Relaxed surfaces of ZnB2Se4 (I-4)

Miller indices refer to the conventional cell with roughly a = 5.2 Å, c = 9.6 Å. A slab's termination, or an adsorbate's site, needn't be the most stable one. Unless it was free, the lattice is the bulk crystal's, which may come from another functional.

A (103) slab (8 B, 16 Se and 4 Zn atoms), relaxed in r2SCAN+rVV10 with the first 11 atoms held:
28
Lattice="5.2729 0 0 -2.6364 9.1738 0 0 0 24.1959" pbc="T T F"
B 2.636 2.436 10.172
Se 1.535 4.135 10.638
B 2.636 5.887 10.84
Se 1.228 7.374 11.197
Zn 0 0.163 11.508
Se 3.738 2.017 11.883
Se -1.228 5.475 12.313
B 0 7.064 12.843
Se -1.102 8.763 13.31
B 2.636 1.341 13.511
Se 1.228 2.828 13.868
Se 1.272 5.613 6.851
Se 1.635 8.781 7.539
B 2.23 6.906 7.881
Se 3.919 2.681 8.477
B -0.185 1.04 8.584
Zn 0.094 4.691 8.738
Se -1.575 6.568 9.218
Se 1.481 0.773 9.603
Zn 2.645 4.747 14.217
Se 1.115 6.636 14.555
Se 4.028 0.958 14.99
B 0.052 2.544 15.584
B -0.252 6.06 15.92
Se -1.113 4.257 16.058
Zn 2.24 0.331 16.553
Se -0.922 7.27 17.202
Se 0.859 2.047 17.326

A (102) slab (12 B, 24 Se and 6 Zn atoms), relaxed in r2SCAN+rVV10 with the first 14 atoms held:
42
Lattice="5.2729 0 0 0 14.0577 0 0 0 23.0104" pbc="T T F"
Se 1.408 2.507 10.457
B 2.636 4.169 10.676
B 2.636 7.683 10.676
Se 1.228 9.211 10.743
Zn 2.636 11.198 10.676
Se 1.102 13.089 10.692
Se 1.535 5.925 10.811
Se 4.044 7.558 12.2
Zn 0 2.191 12.419
Se 3.738 4.082 12.435
B 0 9.22 12.419
B 0 12.734 12.419
Se 3.865 0.205 12.486
Se 4.171 10.976 12.554
Se 1.244 6.72 6.81
Se 1.665 9.924 6.853
Se 0.86 2.87 7.051
Se 1.275 13.088 7.267
Zn 2.365 1.211 7.635
B 2.224 8.155 7.582
B 2.448 11.507 7.659
Se 4.115 11.423 8.714
Zn 0.098 6.059 8.807
B 0.046 2.663 8.875
Se 3.856 4.156 8.96
Se 3.692 8.061 8.965
B 5.234 13.177 8.956
Se 4.185 0.853 9.107
Se 1.394 12.632 13.939
B 2.649 3.646 14.148
Zn 2.628 7.322 14.142
B 2.688 0.242 14.236
Se 1.295 5.329 14.222
Se 1.123 9.196 14.185
Se 1.504 1.974 14.345
B 4.984 5.37 15.306
B 5.065 8.853 15.631
Zn 4.92 12.333 15.604
Se 3.946 3.762 15.736
Se 3.455 0.02 16.064
Se 4.21 7.067 16.069
Se 4.404 10.24 16.708

A (101) slab (6 B, 12 Se and 3 Zn atoms), relaxed in r2SCAN+rVV10 with the first 7 atoms held:
21
Lattice="5.2729 0 0 -2.6364 5.3434 0 0 0 26.3426" pbc="T T F"
Se 1.102 4.535 11.556
Zn 2.636 2.742 12.158
Se 1.228 0.886 12.87
B 0 4.763 13.305
Se -1.102 3.145 14.006
B 0 1.441 14.451
Se 1.408 5.143 14.786
Se 3.57 1.765 6.891
Zn 4.995 0.22 7.905
Se 1.223 3.463 8.281
B 2.693 2.026 8.667
Se 1.563 0.393 9.435
B -0.019 4.009 9.841
Se 4.033 2.398 10.235
Se 1.075 1.939 16.166
Zn 2.659 0.222 16.698
Se -1.326 3.677 17.48
B 0.021 2.079 17.919
B 2.376 4.043 18.525
Se 4.171 0.502 18.668
Se 1.324 2.624 19.411
